Relaxed structures from a DFT study of SiH3SiH2 adsorbed on Mo(110) precovered with 2.7 N(CH3)2 per nm²

They can include metastable forms and reference structures, such as a clean host or a free molecule. Learned potentials proposed many of the starting structures, and made any amorphous part.

A slab (C6H23Mo64N3Si2), relaxed in rev-vdW-DF2 with the first 32 atoms held:
98
Lattice="10.9074 0 0 -3.6358 10.2836 0 0 0 22.5" pbc="T T F"
Mo 0 0 6
Mo 2.727 0 6
Mo 5.454 0 6
Mo 8.181 0 6
Mo -0.909 2.571 6
Mo 1.818 2.571 6
Mo 4.545 2.571 6
Mo 7.272 2.571 6
Mo -1.818 5.142 6
Mo 0.909 5.142 6
Mo 3.636 5.142 6
Mo 6.363 5.142 6
Mo -2.727 7.713 6
Mo 0 7.713 6
Mo 2.727 7.713 6
Mo 5.454 7.713 6
Mo 0.909 1.285 8.226
Mo 3.636 1.285 8.226
Mo 6.363 1.285 8.226
Mo 9.089 1.285 8.226
Mo 0 3.856 8.226
Mo 2.727 3.856 8.226
Mo 5.454 3.856 8.226
Mo 8.181 3.856 8.226
Mo -0.909 6.427 8.226
Mo 1.818 6.427 8.226
Mo 4.545 6.427 8.226
Mo 7.272 6.427 8.226
Mo -1.818 8.998 8.226
Mo 0.909 8.998 8.226
Mo 3.636 8.998 8.226
Mo 6.363 8.998 8.226
Mo 8.18 0.019 10.432
Mo 7.274 2.594 10.415
Mo 0.916 5.13 10.441
Mo 5.434 7.717 10.449
Mo 8.176 7.705 10.448
Mo 0.021 -0.001 10.47
Mo -0.894 2.575 10.482
Mo 1.826 2.58 10.455
Mo 4.565 2.56 10.458
Mo -1.808 5.132 10.472
Mo 3.65 5.139 10.498
Mo 6.356 5.134 10.487
Mo -0.028 7.699 10.456
Mo 2.722 7.71 10.475
Mo -0.936 10.27 10.482
Mo 1.804 10.272 10.452
Mo 9.075 1.271 12.548
Mo 6.327 8.965 12.55
Mo 6.425 1.33 12.61
Mo 3.621 1.378 12.648
Mo 2.653 3.817 12.603
Mo 1.764 6.434 12.621
Mo -0.919 6.503 12.574
Mo 7.28 6.452 12.56
Mo 3.674 8.967 12.646
Mo 0.85 1.203 12.745
Mo -0.006 3.783 12.679
Mo 5.571 3.893 12.692
Mo 8.248 3.916 12.682
Mo -1.818 9.034 12.743
Mo 0.877 9.048 12.657
Mo 4.541 6.348 12.761
H 2.952 5.446 13.636
H 3.906 1.701 14.429
Si 5.054 0.359 14.526
H 6.444 1.317 14.463
N -1.318 3.915 14.454
N 5.188 5.076 14.507
H 3.742 8.693 14.519
H 6.099 9.416 14.503
N -2.688 10.106 14.515
Si 2.241 7.95 14.609
H 7.128 6.027 14.706
H 9.329 1.813 14.806
H -1.168 6.052 14.761
H 3.396 4.002 15.004
C 7.026 9.517 15.14
C -1.103 5.088 15.316
C 6.3 5.589 15.313
H 2.69 0.697 15.361
C 9.535 2.755 15.357
C 4.215 4.559 15.49
H 7.25 8.539 15.602
C 1.825 0.114 15.671
H -0.11 5.052 15.798
H -0.416 2.613 15.897
H 6.769 4.78 15.908
H 6.632 10.185 15.934
H 5.036 0.392 16.027
H 5.953 6.38 16.006
H 8.72 2.872 16.098
H 9.031 5.154 16.107
H 3.762 5.379 16.079
H 4.717 3.855 16.181
H -1.472 9.465 16.161
H 1.267 0.709 16.42

A slab (C6H23Mo64N3Si2), relaxed in rev-vdW-DF2 with the first 32 atoms held:
98
Lattice="10.9074 0 0 -3.6358 10.2836 0 0 0 22.5" pbc="T T F"
Mo 0 0 6
Mo 2.727 0 6
Mo 5.454 0 6
Mo 8.181 0 6
Mo -0.909 2.571 6
Mo 1.818 2.571 6
Mo 4.545 2.571 6
Mo 7.272 2.571 6
Mo -1.818 5.142 6
Mo 0.909 5.142 6
Mo 3.636 5.142 6
Mo 6.363 5.142 6
Mo -2.727 7.713 6
Mo 0 7.713 6
Mo 2.727 7.713 6
Mo 5.454 7.713 6
Mo 0.909 1.285 8.226
Mo 3.636 1.285 8.226
Mo 6.363 1.285 8.226
Mo 9.089 1.285 8.226
Mo 0 3.856 8.226
Mo 2.727 3.856 8.226
Mo 5.454 3.856 8.226
Mo 8.181 3.856 8.226
Mo -0.909 6.427 8.226
Mo 1.818 6.427 8.226
Mo 4.545 6.427 8.226
Mo 7.272 6.427 8.226
Mo -1.818 8.998 8.226
Mo 0.909 8.998 8.226
Mo 3.636 8.998 8.226
Mo 6.363 8.998 8.226
Mo 8.178 0.005 10.409
Mo 9.982 2.593 10.446
Mo 0.005 7.703 10.412
Mo 5.447 0.003 10.46
Mo 10.899 0.004 10.458
Mo 1.817 2.563 10.478
Mo 4.528 2.587 10.492
Mo 7.265 2.559 10.453
Mo 3.646 5.123 10.492
Mo 6.349 5.134 10.474
Mo 9.09 5.122 10.477
Mo 0.918 5.156 10.45
Mo -2.716 7.711 10.454
Mo 2.732 7.71 10.461
Mo 5.445 7.715 10.471
Mo -0.898 10.279 10.467
Mo 0.96 1.254 12.593
Mo 6.372 1.269 12.552
Mo 9.102 1.292 12.64
Mo -0.899 6.427 12.65
Mo 1.798 6.458 12.564
Mo 7.201 6.486 12.643
Mo -1.857 8.975 12.567
Mo 0.921 9.029 12.625
Mo 3.63 8.984 12.621
Mo 6.4 9.023 12.585
Mo 3.592 1.186 12.705
Mo 0.101 3.814 12.66
Mo 5.393 3.768 12.715
Mo 2.778 3.95 12.721
Mo 8.085 3.88 12.702
Mo 4.569 6.526 12.705
H 9.475 1.085 14.425
N 3.912 7.796 14.446
N 0.629 10.21 14.45
Si 9.543 2.861 14.539
H 0.208 3.604 14.493
H -0.818 6.267 14.505
H 6.384 0.367 14.558
N 4.033 3.85 14.554
Si 8.575 5.527 14.557
H 1.789 7.359 14.553
H 2.914 2.052 14.911
H 5.152 5.644 14.914
H 5.873 8.486 14.949
H -1.318 9.481 14.949
C 5.454 0.379 15.19
C 2.717 7.369 15.189
C 4.912 8.237 15.436
C -0.363 9.748 15.439
C 3.35 2.908 15.456
C 4.731 4.778 15.453
H 5.336 1.383 15.622
H 2.833 6.381 15.657
H 5.588 4.265 15.933
H 9.598 2.779 16.035
H 2.507 3.421 15.96
H 2.462 8.086 15.991
H 0.007 8.856 15.978
H 4.556 9.134 15.978
H 2.065 9.973 16.019
H 8.536 5.561 16.063
H 3.041 0.246 16.187
H 4.022 2.532 16.249
H 5.13 7.448 16.181
H 4.071 5.137 16.267

A slab (C6H23Mo64N3Si2), relaxed in rev-vdW-DF2 with the first 32 atoms held:
98
Lattice="10.9074 0 0 -3.6358 10.2836 0 0 0 22.5" pbc="T T F"
Mo 0 0 6
Mo 2.727 0 6
Mo 5.454 0 6
Mo 8.181 0 6
Mo -0.909 2.571 6
Mo 1.818 2.571 6
Mo 4.545 2.571 6
Mo 7.272 2.571 6
Mo -1.818 5.142 6
Mo 0.909 5.142 6
Mo 3.636 5.142 6
Mo 6.363 5.142 6
Mo -2.727 7.713 6
Mo 0 7.713 6
Mo 2.727 7.713 6
Mo 5.454 7.713 6
Mo 0.909 1.285 8.226
Mo 3.636 1.285 8.226
Mo 6.363 1.285 8.226
Mo 9.089 1.285 8.226
Mo 0 3.856 8.226
Mo 2.727 3.856 8.226
Mo 5.454 3.856 8.226
Mo 8.181 3.856 8.226
Mo -0.909 6.427 8.226
Mo 1.818 6.427 8.226
Mo 4.545 6.427 8.226
Mo 7.272 6.427 8.226
Mo -1.818 8.998 8.226
Mo 0.909 8.998 8.226
Mo 3.636 8.998 8.226
Mo 6.363 8.998 8.226
Mo 8.178 0.002 10.413
Mo 0.923 5.157 10.448
Mo 0.01 7.703 10.408
Mo 5.451 0.001 10.463
Mo 10.899 0.001 10.458
Mo 1.815 2.569 10.471
Mo 4.524 2.584 10.496
Mo 7.257 2.56 10.455
Mo 9.975 2.582 10.464
Mo 3.646 5.123 10.489
Mo 6.349 5.138 10.466
Mo 9.091 5.12 10.47
Mo -2.715 7.706 10.45
Mo 2.736 7.707 10.46
Mo 5.443 7.71 10.465
Mo -0.9 10.281 10.469
Mo 0.949 1.24 12.628
Mo 6.403 1.26 12.569
Mo 0.112 3.833 12.639
Mo 1.805 6.466 12.56
Mo 7.215 6.469 12.638
Mo -1.833 8.95 12.556
Mo 0.943 9.026 12.624
Mo 3.629 9.002 12.642
Mo 6.415 9.029 12.588
Mo 3.554 1.177 12.7
Mo 9.086 1.319 12.656
Mo 5.38 3.775 12.701
Mo 2.782 3.94 12.724
Mo 8.077 3.886 12.677
Mo -0.897 6.423 12.652
Mo 4.58 6.53 12.694
H 10.317 0.358 13.75
N 0.607 10.203 14.437
Si 9.53 2.956 14.54
H 0.171 3.676 14.492
H -0.828 6.236 14.518
N 3.933 7.786 14.454
N 4.04 3.822 14.551
Si 8.577 5.489 14.575
H 1.823 7.291 14.582
H 5.844 1.352 14.703
H 2.942 2.011 14.901
H 5.111 5.641 14.923
H -1.273 9.311 14.929
H 5.915 8.421 14.952
C 5.446 0.395 15.146
C 2.746 7.369 15.217
H 2.63 9.946 15.176
C 4.948 8.207 15.441
C -0.35 9.67 15.423
C 3.428 2.835 15.453
C 4.73 4.753 15.453
H 2.893 6.413 15.739
H 5.612 4.257 15.906
H 9.612 2.734 16.025
H 2.632 3.324 16.048
H 2.468 8.123 15.979
H 0.08 8.817 15.981
H 4.62 9.118 15.978
H 8.463 5.636 16.071
H 2.981 0.16 16.154
H 5.211 0.677 16.19
H 4.163 2.417 16.164
H 5.138 7.416 16.192
H 4.076 5.072 16.287

A slab (C6H23Mo64N3Si2), relaxed in rev-vdW-DF2 with the first 32 atoms held:
98
Lattice="10.9074 0 0 -3.6358 10.2836 0 0 0 22.5" pbc="T T F"
Mo 0 0 6
Mo 2.727 0 6
Mo 5.454 0 6
Mo 8.181 0 6
Mo -0.909 2.571 6
Mo 1.818 2.571 6
Mo 4.545 2.571 6
Mo 7.272 2.571 6
Mo -1.818 5.142 6
Mo 0.909 5.142 6
Mo 3.636 5.142 6
Mo 6.363 5.142 6
Mo -2.727 7.713 6
Mo 0 7.713 6
Mo 2.727 7.713 6
Mo 5.454 7.713 6
Mo 0.909 1.285 8.226
Mo 3.636 1.285 8.226
Mo 6.363 1.285 8.226
Mo 9.089 1.285 8.226
Mo 0 3.856 8.226
Mo 2.727 3.856 8.226
Mo 5.454 3.856 8.226
Mo 8.181 3.856 8.226
Mo -0.909 6.427 8.226
Mo 1.818 6.427 8.226
Mo 4.545 6.427 8.226
Mo 7.272 6.427 8.226
Mo -1.818 8.998 8.226
Mo 0.909 8.998 8.226
Mo 3.636 8.998 8.226
Mo 6.363 8.998 8.226
Mo 5.438 0.004 10.436
Mo 8.181 0.014 10.438
Mo 7.277 2.597 10.414
Mo 0.921 5.13 10.438
Mo 8.177 7.704 10.447
Mo 0.028 -0.001 10.463
Mo -0.89 2.573 10.482
Mo 1.831 2.576 10.461
Mo 4.564 2.56 10.457
Mo -1.809 5.131 10.471
Mo 3.649 5.137 10.498
Mo 6.357 5.134 10.489
Mo -0.029 7.697 10.451
Mo 2.729 7.717 10.495
Mo 5.438 7.721 10.458
Mo -0.939 10.273 10.473
Mo 9.087 1.274 12.546
Mo 6.429 1.331 12.609
Mo 2.673 3.828 12.602
Mo 1.737 6.426 12.631
Mo 7.302 6.437 12.561
Mo -0.927 6.492 12.573
Mo 0.849 9.038 12.626
Mo 6.351 8.964 12.566
Mo 0.858 1.203 12.741
Mo 3.653 1.371 12.657
Mo -0.001 3.782 12.682
Mo 5.57 3.907 12.696
Mo 8.257 3.908 12.688
Mo -1.819 9.037 12.75
Mo 3.644 9.015 12.651
Mo 4.536 6.341 12.785
H 2.913 5.441 13.664
H 4.978 8.088 13.666
H 3.985 1.676 14.421
Si 5.129 0.278 14.514
H 6.448 1.351 14.455
N -1.309 3.909 14.459
N 5.192 5.071 14.518
Si 2.29 7.963 14.534
H 6.186 9.502 14.538
N -2.615 10.14 14.534
H 7.118 6.045 14.718
H 9.369 1.805 14.808
H -1.177 6.048 14.767
H 3.409 3.979 15.008
C 7.103 9.57 15.181
H 2.783 0.721 15.346
C -1.103 5.084 15.321
C 6.296 5.597 15.326
C 9.553 2.749 15.362
C 4.219 4.546 15.498
H 7.314 8.583 15.631
C 1.914 0.154 15.673
H -0.109 5.056 15.802
H -0.402 2.625 15.912
H 6.772 4.793 15.921
H 5.104 0.319 16.015
H 5.939 6.386 16.016
H 6.736 10.24 15.985
H 8.728 2.853 16.095
H 9.032 5.141 16.114
H 3.756 5.364 16.082
H 4.725 3.849 16.192
H -1.389 9.507 16.172
H 1.372 0.765 16.42

A slab (C6H18Mo64N3), relaxed in rev-vdW-DF2 with the first 32 atoms held:
91
Lattice="10.9074 0 0 -3.6358 10.2836 0 0 0 22.5" pbc="T T F"
Mo 0 0 6
Mo 2.727 0 6
Mo 5.454 0 6
Mo 8.181 0 6
Mo -0.909 2.571 6
Mo 1.818 2.571 6
Mo 4.545 2.571 6
Mo 7.272 2.571 6
Mo -1.818 5.142 6
Mo 0.909 5.142 6
Mo 3.636 5.142 6
Mo 6.363 5.142 6
Mo -2.727 7.713 6
Mo 0 7.713 6
Mo 2.727 7.713 6
Mo 5.454 7.713 6
Mo 0.909 1.285 8.226
Mo 3.636 1.285 8.226
Mo 6.363 1.285 8.226
Mo 9.089 1.285 8.226
Mo 0 3.856 8.226
Mo 2.727 3.856 8.226
Mo 5.454 3.856 8.226
Mo 8.181 3.856 8.226
Mo -0.909 6.427 8.226
Mo 1.818 6.427 8.226
Mo 4.545 6.427 8.226
Mo 7.272 6.427 8.226
Mo -1.818 8.998 8.226
Mo 0.909 8.998 8.226
Mo 3.636 8.998 8.226
Mo 6.363 8.998 8.226
Mo 8.18 0.026 10.431
Mo 0 7.687 10.431
Mo -0.001 0.001 10.453
Mo 5.451 0.001 10.458
Mo -0.906 2.583 10.465
Mo 1.82 2.562 10.466
Mo 4.532 2.59 10.498
Mo 7.26 2.584 10.466
Mo 0.92 5.129 10.466
Mo 3.648 5.123 10.498
Mo 9.087 5.129 10.465
Mo 6.36 5.151 10.466
Mo -2.726 7.711 10.454
Mo 2.73 7.711 10.457
Mo 5.44 7.717 10.471
Mo -0.895 10.279 10.47
Mo 6.41 1.247 12.573
Mo 0.894 1.309 12.595
Mo 9.105 1.307 12.589
Mo 0.044 3.843 12.609
Mo 8.137 3.871 12.61
Mo -0.924 6.406 12.589
Mo 7.287 6.404 12.595
Mo 1.772 6.466 12.573
Mo -1.845 8.953 12.56
Mo 0.931 9.012 12.639
Mo 3.614 8.985 12.639
Mo 6.391 9.043 12.56
Mo 3.565 1.18 12.67
Mo 5.42 3.774 12.709
Mo 2.76 3.94 12.709
Mo 4.615 6.533 12.671
N 3.985 7.796 14.435
N 0.567 10.205 14.433
N 4.089 3.854 14.517
H 5.834 1.316 14.717
H 2.341 6.419 14.727
H 3.065 2.005 14.889
H 5.107 5.705 14.897
H 5.882 8.693 14.878
H -1.328 9.315 14.888
C 5.385 0.395 15.179
C 2.809 7.328 15.193
H 2.024 8.089 15.315
H 2.544 9.926 15.283
C 3.476 2.874 15.428
C 4.699 4.833 15.431
C 4.979 8.31 15.394
C -0.42 9.692 15.399
H 2.625 3.344 15.959
H 5.551 4.364 15.961
H -0.006 8.855 15.993
H 4.567 9.143 15.994
H 2.881 0.198 16.1
H 5.322 7.519 16.089
H 5.104 0.724 16.197
H 4.196 2.529 16.192
H 3.977 5.174 16.196
H 3.101 6.987 16.203
